Relaxed structures: P63mc CdS(0001)A on R-3m Sb2Te3(0001)

4 cells of CdS(0001)A on 4 of Sb2Te3(0001), with [1-210] along [1-210]; the film is strained by +3.2% and +3.2% in the plane and −3.1% along its normal. The learned potential PET-MAD placed the film on the substrate, for up to three pairs of terminations. DFT then relaxed up to 6 Å on each side of the interface, with the rest of the substrate held and the rest of the film rigid, and the same atoms of each slab alone.

The interface (28 Cd, 28 S, 24 Sb and 36 Te atoms), relaxed in r2SCAN+rVV10:
116
Lattice="8.5641 0 0 -4.2821 7.4168 0 0 0 67.2" pbc="T T F"
Te 0.005 0 7.693
Te 4.287 0 7.693
Te -2.136 3.709 7.693
Te 2.146 3.709 7.693
Sb 2.145 1.239 9.384
Sb 6.427 1.239 9.384
Sb 0.004 4.948 9.384
Sb 4.286 4.948 9.384
Te 0.002 2.474 11.356
Te 4.284 2.474 11.356
Te -2.139 6.183 11.356
Te 2.143 6.183 11.356
Sb 0 0 13.324
Sb 4.282 0 13.324
Sb -2.141 3.708 13.324
Sb 2.141 3.708 13.324
Te 2.141 1.236 15.025
Te 6.423 1.236 15.025
Te 0 4.944 15.025
Te 4.282 4.944 15.025
Te 0 2.472 18.054
Te 4.282 2.472 18.054
Te -2.141 6.181 18.054
Te 2.141 6.181 18.054
Sb 0 0 19.755
Sb 4.282 0 19.755
Sb -2.141 3.708 19.755
Sb 2.141 3.708 19.755
Te 2.141 1.236 21.729
Te 6.423 1.236 21.729
Te 0 4.944 21.729
Te 4.282 4.944 21.729
Sb 0 2.472 23.703
Sb 4.282 2.472 23.703
Sb -2.141 6.181 23.703
Sb 2.141 6.181 23.703
Te 0 0 25.404
Te 4.282 0 25.404
Te -2.141 3.708 25.404
Te 2.141 3.708 25.404
Te 2.141 1.236 28.433
Te 6.423 1.236 28.433
Te 0 4.944 28.433
Te 4.282 4.944 28.433
Sb 0 2.472 30.134
Sb 4.282 2.472 30.134
Sb -2.141 6.181 30.134
Sb 2.141 6.181 30.134
Te 4.276 0.004 32.106
Te 8.557 0.006 32.111
Te 2.133 3.713 32.111
Te 6.418 3.712 32.114
Sb 2.105 1.254 34.106
Sb 6.471 1.256 34.104
Sb 0.005 4.891 34.104
Sb 4.287 4.939 34.053
Te 2.13 6.187 35.749
Te 4.27 2.481 35.751
Te -2.155 6.186 35.75
Te -0.009 2.477 35.878
Cd 4.248 2.652 38.899
Cd -2.29 6.158 38.901
Cd 2.219 6.16 38.901
S -0.035 0.172 39.012
S -2.059 3.686 39.011
S 1.995 3.689 39.012
S 4.249 0.044 39.072
Cd -0.029 0.094 41.537
Cd -2.121 3.72 41.534
Cd 2.065 3.72 41.536
Cd 4.253 0.041 41.645
S 4.252 2.53 42.304
S -2.186 6.213 42.304
S 2.125 6.213 42.304
S -0.03 2.513 42.358
Cd -0.037 2.516 44.859
Cd 4.245 2.516 44.859
Cd -2.178 6.224 44.859
Cd 2.104 6.224 44.859
S 4.245 0.044 45.574
S 8.527 0.044 45.574
S 2.104 3.752 45.574
S 6.386 3.752 45.574
Cd 4.246 0.044 48.134
Cd 8.528 0.044 48.134
Cd 2.105 3.753 48.134
Cd 6.387 3.753 48.134
S -0.036 2.516 48.848
S 4.247 2.516 48.848
S -2.176 6.225 48.848
S 2.106 6.225 48.848
Cd -0.037 2.516 51.408
Cd 4.245 2.516 51.408
Cd -2.178 6.224 51.408
Cd 2.104 6.224 51.408
S 4.245 0.044 52.122
S 8.527 0.044 52.122
S 2.104 3.752 52.122
S 6.386 3.752 52.122
Cd 4.246 0.044 54.682
Cd 8.528 0.044 54.682
Cd 2.105 3.753 54.682
Cd 6.387 3.753 54.682
S -0.044 2.522 55.306
S 4.254 2.521 55.305
S -2.177 6.216 55.306
S 2.105 6.223 55.538
Cd -0.228 2.615 57.822
Cd 4.428 2.627 57.818
Cd -2.179 6.001 57.818
Cd 2.101 6.216 58.132
S 0.061 0.093 58.66
S 4.147 0.098 58.651
S 2.102 3.627 58.669
S 6.385 3.747 58.844
Cd 2.103 1.267 59.52

The strained slab of P63mc CdS(0001)A alone (28 Cd and 28 S atoms), relaxed in r2SCAN+rVV10:
56
Lattice="8.5641 0 0 -4.2821 7.4168 0 0 0 33.6" pbc="T T F"
S -0.036 0.167 6.544
Cd 4.244 2.664 6.528
S -2.075 3.698 6.54
S 2.003 3.704 6.541
Cd -2.297 6.161 6.53
Cd 2.226 6.163 6.531
S 4.247 0.051 6.591
Cd -0.032 0.104 9.068
Cd -2.121 3.721 9.063
Cd 2.054 3.723 9.064
Cd 4.25 0.046 9.173
S 4.246 2.534 9.843
S -2.187 6.218 9.844
S 2.119 6.218 9.844
S -0.035 2.517 9.9
Cd -0.041 2.515 12.398
Cd 4.241 2.515 12.398
Cd -2.182 6.224 12.398
Cd 2.1 6.224 12.398
S 4.242 0.043 13.112
S 8.524 0.043 13.112
S 2.101 3.751 13.112
S 6.383 3.751 13.112
Cd 4.243 0.044 15.672
Cd 8.525 0.044 15.672
Cd 2.102 3.752 15.672
Cd 6.384 3.752 15.672
S -0.039 2.516 16.387
S 4.243 2.516 16.387
S -2.18 6.224 16.387
S 2.102 6.224 16.387
Cd -0.041 2.515 18.946
Cd 4.241 2.515 18.946
Cd -2.182 6.224 18.946
Cd 2.1 6.224 18.946
S 4.242 0.043 19.66
S 8.524 0.043 19.66
S 2.101 3.751 19.66
S 6.383 3.751 19.66
Cd 4.243 0.044 22.221
Cd 8.525 0.044 22.221
Cd 2.102 3.752 22.221
Cd 6.384 3.752 22.221
S -0.048 2.521 22.845
S 4.25 2.52 22.844
S -2.181 6.215 22.845
S 2.102 6.223 23.077
Cd -0.231 2.614 25.361
Cd 4.425 2.626 25.357
Cd -2.183 6 25.357
Cd 2.097 6.215 25.67
S 0.057 0.093 26.198
S 4.144 0.097 26.19
S 2.098 3.626 26.207
S 6.381 3.747 26.383
Cd 2.1 1.266 27.059

The interface (28 Cd, 28 S, 24 Sb and 36 Te atoms), relaxed in r2SCAN+rVV10:
116
Lattice="8.5641 0 0 -4.2821 7.4168 0 0 0 64.8" pbc="T T F"
Te 0.005 0 6.725
Te 4.287 0 6.725
Te -2.136 3.709 6.725
Te 2.146 3.709 6.725
Sb 2.145 1.239 8.416
Sb 6.427 1.239 8.416
Sb 0.004 4.948 8.416
Sb 4.286 4.948 8.416
Te 0.002 2.474 10.388
Te 4.284 2.474 10.388
Te -2.139 6.183 10.388
Te 2.143 6.183 10.388
Sb 0 0 12.355
Sb 4.282 0 12.355
Sb -2.141 3.708 12.355
Sb 2.141 3.708 12.355
Te 2.141 1.236 14.057
Te 6.423 1.236 14.057
Te 0 4.944 14.057
Te 4.282 4.944 14.057
Te 0 2.472 17.085
Te 4.282 2.472 17.085
Te -2.141 6.181 17.085
Te 2.141 6.181 17.085
Sb 0 0 18.787
Sb 4.282 0 18.787
Sb -2.141 3.708 18.787
Sb 2.141 3.708 18.787
Te 2.141 1.236 20.761
Te 6.423 1.236 20.761
Te 0 4.944 20.761
Te 4.282 4.944 20.761
Sb 0 2.472 22.734
Sb 4.282 2.472 22.734
Sb -2.141 6.181 22.734
Sb 2.141 6.181 22.734
Te 0 0 24.436
Te 4.282 0 24.436
Te -2.141 3.708 24.436
Te 2.141 3.708 24.436
Te 2.141 1.236 27.464
Te 6.423 1.236 27.464
Te 0 4.944 27.464
Te 4.282 4.944 27.464
Sb 0 2.472 29.166
Sb 4.282 2.472 29.166
Sb -2.141 6.181 29.166
Sb 2.141 6.181 29.166
Te -2.102 3.643 31.139
Te 2.036 3.758 31.054
Te -4.242 7.382 31.128
Te 4.292 0.022 31.244
Sb 6.567 0.894 33.023
Sb 2.401 1.715 33.249
Sb -0.23 4.968 33.192
Sb 4.046 4.231 33.307
Te -2.283 6.332 34.74
Te 2.248 5.883 34.761
Te 0.058 2.487 34.883
Te 4.582 1.153 35.486
S 5.253 3.489 35.564
Cd -2.037 7.071 37.545
Cd 0.063 3.343 37.71
Cd 2.066 7.249 37.689
Cd 4.303 3.581 37.96
S 2.229 2.142 38.418
S 0.045 5.81 38.418
S 4.267 6.077 38.439
S 6.481 2.244 38.573
Cd 2.162 2.182 40.98
Cd 0.025 5.897 40.981
Cd 4.313 5.923 40.994
Cd 6.465 2.187 41.09
S 0.032 3.429 41.722
S 4.315 3.429 41.722
S -2.109 7.138 41.722
S 2.174 7.138 41.722
Cd 0.031 3.431 44.282
Cd 4.313 3.431 44.282
Cd -2.11 7.139 44.282
Cd 2.172 7.139 44.282
S 2.173 2.194 44.996
S 6.455 2.194 44.996
S 0.032 5.902 44.996
S 4.314 5.902 44.996
Cd 2.174 2.194 47.556
Cd 6.456 2.194 47.556
Cd 0.033 5.902 47.556
Cd 4.315 5.902 47.556
S 0.032 3.429 48.27
S 4.315 3.429 48.27
S -2.109 7.138 48.27
S 2.174 7.138 48.27
Cd 0.031 3.431 50.83
Cd 4.313 3.431 50.83
Cd -2.11 7.139 50.83
Cd 2.172 7.139 50.83
S 2.173 2.194 51.544
S 6.455 2.194 51.544
S 0.032 5.902 51.544
S 4.314 5.902 51.544
Cd 2.154 2.207 54.098
Cd 6.465 2.206 54.099
Cd 0.027 5.889 54.098
Cd 4.307 5.907 54.097
S 0.028 3.434 54.756
S 4.309 3.442 54.809
S -2.12 7.139 54.805
S 2.173 7.138 54.809
Cd 4.302 2.927 57.298
Cd 0.021 3.433 57.33
Cd -1.679 7.393 57.294
Cd 1.725 7.392 57.298
S 2.117 2.22 58.178
S 6.489 2.222 58.178
S 0.022 5.853 58.183

The strained slab of P63mc CdS(0001)A alone (28 Cd and 28 S atoms), relaxed in r2SCAN+rVV10:
56
Lattice="8.5641 0 0 -4.2821 7.4168 0 0 0 35.84" pbc="T T F"
S -2.168 4.59 6.849
Cd -0.281 3.5 8.285
Cd 4.511 3.498 8.288
Cd -2.166 6.769 8.288
S 2.11 2.117 8.796
S 6.396 2.074 9.346
S 0.011 5.846 9.346
Cd 2.118 7.059 9.281
S 4.223 5.844 9.35
Cd 2.107 2.112 11.413
Cd 6.391 2.152 11.864
Cd -0.067 5.799 11.863
Cd 4.286 5.799 11.868
S -0.03 3.346 12.488
S 4.252 3.346 12.488
S -2.171 7.054 12.488
S 2.111 7.054 12.488
Cd -0.031 3.347 15.048
Cd 4.251 3.347 15.048
Cd -2.172 7.056 15.048
Cd 2.11 7.056 15.048
S 2.11 2.111 15.762
S 6.392 2.111 15.762
S -0.031 5.819 15.762
S 4.251 5.819 15.762
Cd 2.111 2.11 18.323
Cd 6.393 2.11 18.323
Cd -0.03 5.819 18.323
Cd 4.252 5.819 18.323
S -0.03 3.346 19.036
S 4.252 3.346 19.036
S -2.171 7.054 19.036
S 2.111 7.054 19.036
Cd -0.031 3.347 21.596
Cd 4.251 3.347 21.596
Cd -2.172 7.056 21.596
Cd 2.11 7.056 21.596
S 2.11 2.111 22.31
S 6.392 2.111 22.31
S -0.031 5.819 22.31
S 4.251 5.819 22.31
Cd 2.091 2.124 24.864
Cd 6.403 2.123 24.865
Cd -0.036 5.806 24.864
Cd 4.245 5.824 24.863
S -0.035 3.351 25.523
S 4.247 3.358 25.575
S -2.183 7.056 25.572
S 2.11 7.055 25.575
Cd 4.239 2.844 28.064
Cd -0.041 3.35 28.096
Cd -1.742 7.31 28.06
Cd 1.662 7.309 28.064
S 2.054 2.137 28.945
S 6.427 2.138 28.944
S -0.041 5.769 28.949
